Relaxed structures: In0.125Al0.8125Ga0.0625As/Al0.5625Ga0.4375As on GaP0.875Sb0.125(110)

Each layer is strained to the substrate's lattice, and an alloy is one quasirandom cell.

Bulk In0.125Al0.8125Ga0.0625As, strained in its (110) plane (13 Al, 16 As, 1 Ga and 2 In atoms), relaxed in r2SCAN+rVV10:
32
Lattice="7.805 0 0 0 11.038 0 0 0 8.2784" pbc="T T T"
Al 3.892 -0.001 1.046
As 1.951 4.108 1.033
Al 0.02 5.568 1.049
As 2.043 9.524 1.037
As 5.767 9.547 1.035
In 0.012 0.028 1.054
As 5.854 4.199 1.139
Al 3.882 5.565 1.051
As 3.902 1.343 3.103
Al 1.974 2.808 3.12
Al 5.832 2.8 3.118
As 0.013 6.894 3.103
As 3.888 6.874 3.112
Al 1.961 8.292 3.115
Al 5.842 8.279 3.117
As 0.002 1.439 3.215
As 5.845 4.227 5.066
Al 3.891 0 5.163
As 1.967 4.135 5.177
Al 0.023 5.572 5.158
Al 3.884 5.579 5.16
As 1.953 9.605 5.163
As 5.85 9.625 5.173
Al 0.01 11.029 5.161
As 0.089 1.358 7.139
As 3.812 1.263 7.247
Al 1.976 2.808 7.23
In 5.829 2.837 7.229
As 3.896 6.845 7.237
As 0.001 6.865 7.243
Al 1.959 8.281 7.227
Ga 5.839 8.275 7.23

A superlattice of the two layers (44 Al, 64 As, 16 Ga and 4 In atoms), relaxed in r2SCAN:
128
Lattice="7.805 0 0 0 11.038 0 0 0 32.8182" pbc="T T T"
In 7.803 0.056 1.048
As 5.855 4.109 1.031
Al 3.904 5.526 1.046
As 2.044 9.565 1.044
Al 3.906 0.024 1.065
As 1.95 4.109 1.067
Al 7.804 5.531 1.059
As 5.765 9.556 1.068
As 3.903 1.343 3.128
Al 1.973 2.8 3.138
Al 5.834 2.794 3.086
As 0.008 6.879 3.099
As 3.893 6.857 3.099
Al 1.962 8.281 3.098
Al 5.841 8.27 3.133
As 0 1.433 3.231
As 5.844 4.226 5.037
As 1.967 4.133 5.188
Al 0.023 5.567 5.157
Al 3.884 5.577 5.158
As 1.953 9.583 5.157
As 5.85 9.616 5.183
Al 0.012 11.014 5.17
Al 3.888 11.023 5.17
As 0.088 1.346 7.148
As 3.81 1.255 7.244
Al 1.973 2.796 7.232
In 5.826 2.831 7.206
As 3.897 6.836 7.241
As 0 6.856 7.242
Al 1.959 8.269 7.226
Ga 5.839 8.267 7.236
As 1.95 4.099 9.31
Al 0.02 5.556 9.32
Al 3.883 5.552 9.332
As 2.04 9.517 9.313
As 5.767 9.541 9.316
Al 3.891 11.027 9.32
In 0.01 0.028 9.354
As 5.855 4.185 9.407
As 3.901 1.343 11.367
Al 1.974 2.806 11.397
Al 5.832 2.799 11.397
As 0.014 6.881 11.37
As 3.888 6.853 11.4
Al 1.963 8.276 11.385
Al 5.841 8.263 11.388
As 0.002 1.441 11.52
As 5.848 4.209 13.361
Al 0.022 5.562 13.422
As 1.954 9.603 13.423
As 5.855 9.626 13.425
Al 3.892 11.032 13.414
As 1.961 4.121 13.459
Al 3.885 5.568 13.461
Al 0.014 11.029 13.468
As 0.095 1.266 15.525
As 3.813 1.262 15.486
Al 1.956 2.773 15.496
In 5.855 2.799 15.518
As 0.004 6.871 15.489
As 3.899 6.887 15.514
Al 1.948 8.304 15.5
Ga 5.856 8.297 15.489
As 1.95 4.119 17.537
As 5.856 9.632 17.541
Al 0.021 5.575 17.564
Ga 3.884 5.571 17.578
As 1.952 9.602 17.571
Al 0.014 11.031 17.576
Al 3.893 11.029 17.554
As 5.857 4.207 17.678
As 0.001 1.366 19.59
As 3.897 1.359 19.582
Al 1.953 2.788 19.587
Ga 5.846 2.779 19.64
As 0.008 6.893 19.612
As 3.895 6.9 19.619
Al 1.951 8.308 19.625
Al 5.854 8.3 19.588
Ga 3.908 0.031 21.635
Al 7.803 0.039 21.632
As 1.949 4.124 21.627
Al 0.002 5.545 21.64
Ga 3.905 5.534 21.641
As 5.859 9.649 21.626
As 1.948 9.661 21.646
As 5.859 4.127 21.664
As 3.903 1.368 23.675
As 7.803 1.374 23.663
Ga 1.955 2.787 23.665
Ga 5.849 2.788 23.69
As 0.003 6.885 23.672
As 3.895 6.89 23.667
Al 1.949 8.312 23.673
Ga 5.849 8.299 23.662
Al 3.904 0.021 25.709
Al 7.804 0.026 25.686
As 1.95 4.128 25.704
As 5.857 4.134 25.718
Ga 3.904 5.543 25.701
Al 0.003 5.551 25.711
As 1.95 9.649 25.707
As 5.855 9.647 25.699
As 0.001 1.362 27.715
Al 1.953 2.782 27.74
Ga 5.847 2.776 27.742
As 0.001 6.89 27.749
As 3.901 6.907 27.725
Al 1.948 8.312 27.743
Al 5.856 8.31 27.742
As 3.898 1.357 27.752
Al 0 0.027 29.746
Ga 3.903 5.55 29.744
Ga 3.905 0.019 29.797
As 1.955 4.141 29.765
As 5.85 4.147 29.754
Al 0.002 5.553 29.787
As 1.947 9.641 29.788
As 5.858 9.639 29.795
As -0.001 1.451 31.7
As 3.905 1.363 31.835
Ga 1.974 2.813 31.806
Ga 5.831 2.815 31.784
As 3.893 6.844 31.804
As 0.001 6.872 31.836
Al 1.961 8.28 31.81
Ga 5.835 8.27 31.82
